Relaxed crystal structures

La4NiO8 (Cmmm), relaxed in r2SCAN+U+rVV10:
{"group": "Cmmm", "cell": {"a": 5.286, "b": 12.675, "c": 5.29}, "sites": [["La", "4i", 0, 0.367, 0], ["La", "4j", 0, 0.1335, 0.5], ["Ni", "2a", 0, 0, 0], ["O", "4i", 0, 0.1573, 0], ["O", "4j", 0, 0.313, 0.5], ["O", "8o", 0.249, 0, 0.2382]]}

PdSc4O8 (Cmmm), relaxed in r2SCAN+U+rVV10:
{"group": "Cmmm", "cell": {"a": 5.154, "b": 11.048, "c": 4.907}, "sites": [["Sc", "4i", 0, 0.3695, 0], ["Sc", "4j", 0, 0.1375, 0.5], ["Pd", "2a", 0, 0, 0], ["O", "4i", 0, 0.1794, 0], ["O", "4j", 0, 0.3063, 0.5], ["O", "8o", 0.2725, 0, 0.2567]]}

NiSc4O8 (Cmmm), relaxed in r2SCAN+U+rVV10:
{"group": "Cmmm", "cell": {"a": 4.875, "b": 11.04, "c": 4.803}, "sites": [["Sc", "4i", 0, 0.3683, 0], ["Sc", "4j", 0, 0.1353, 0.5], ["Ni", "2a", 0, 0, 0], ["O", "4i", 0, 0.1717, 0], ["O", "4j", 0, 0.3095, 0.5], ["O", "8o", 0.2598, 0, 0.2521]]}

La4PdO8 (Cmmm), relaxed in r2SCAN+U+rVV10:
{"group": "Cmmm", "cell": {"a": 5.431, "b": 12.663, "c": 5.352}, "sites": [["La", "4i", 0, 0.3668, 0], ["La", "4j", 0, 0.1342, 0.5], ["Pd", "2a", 0, 0, 0], ["O", "4i", 0, 0.1634, 0], ["O", "4j", 0, 0.3097, 0.5], ["O", "8o", 0.2622, 0, 0.2479]]}

La4PtO8 (Cmmm), relaxed in r2SCAN+U+rVV10:
{"group": "Cmmm", "cell": {"a": 5.489, "b": 12.639, "c": 5.363}, "sites": [["La", "4i", 0, 0.3669, 0], ["La", "4j", 0, 0.1342, 0.5], ["Pt", "2a", 0, 0, 0], ["O", "4i", 0, 0.1635, 0], ["O", "4j", 0, 0.3086, 0.5], ["O", "8o", 0.2648, 0, 0.248]]}

La4PtO8 (C2/m), relaxed in r2SCAN+U+rVV10:
{"group": "C2/m", "cell": {"a": 12.51, "b": 5.397, "c": 5.671, "beta": 90.5}, "sites": [["La", "4i", 0.132, 0, 0.502], ["La", "4i", 0.3655, 0, 0.0368], ["Pt", "2a", 0, 0, 0], ["O", "4i", 0.164, 0, 0.9608], ["O", "4i", 0.3051, 0, 0.4207], ["O", "8j", 0.0111, 0.2584, 0.2476]]}

La4SnO8 (C2/m), relaxed in r2SCAN+U+rVV10:
{"group": "C2/m", "cell": {"a": 12.481, "b": 5.49, "c": 5.876, "beta": 91.6}, "sites": [["La", "4i", 0.1345, 0, 0.5085], ["La", "4i", 0.3623, 0, 0.0402], ["Sn", "2a", 0, 0, 0], ["O", "4i", 0.1721, 0, 0.9304], ["O", "4i", 0.3025, 0, 0.4056], ["O", "8j", 0.0199, 0.254, 0.2398]]}

La4SnO8 (C2/m), relaxed in r2SCAN+U+rVV10:
{"group": "C2/m", "cell": {"a": 10.029, "b": 7.483, "c": 5.866, "beta": 91.17}, "sites": [["La", "4g", 0, 0.2441, 0], ["La", "4i", 0.3166, 0, 0.5288], ["Sn", "2c", 0, 0, 0.5], ["O", "4i", 0.1167, 0, 0.8009], ["O", "4i", 0.4647, 0, 0.2322], ["O", "8j", 0.1291, 0.1879, 0.3579]]}

La4PtO8 (C2/m), relaxed in r2SCAN+U+rVV10:
{"group": "C2/m", "cell": {"a": 9.933, "b": 7.496, "c": 5.762, "beta": 91.28}, "sites": [["La", "4g", 0, 0.2424, 0], ["La", "4i", 0.3135, 0, 0.5293], ["Pt", "2c", 0, 0, 0.5], ["O", "4i", 0.1174, 0, 0.801], ["O", "4i", 0.4639, 0, 0.2315], ["O", "8j", 0.1288, 0.1847, 0.3609]]}
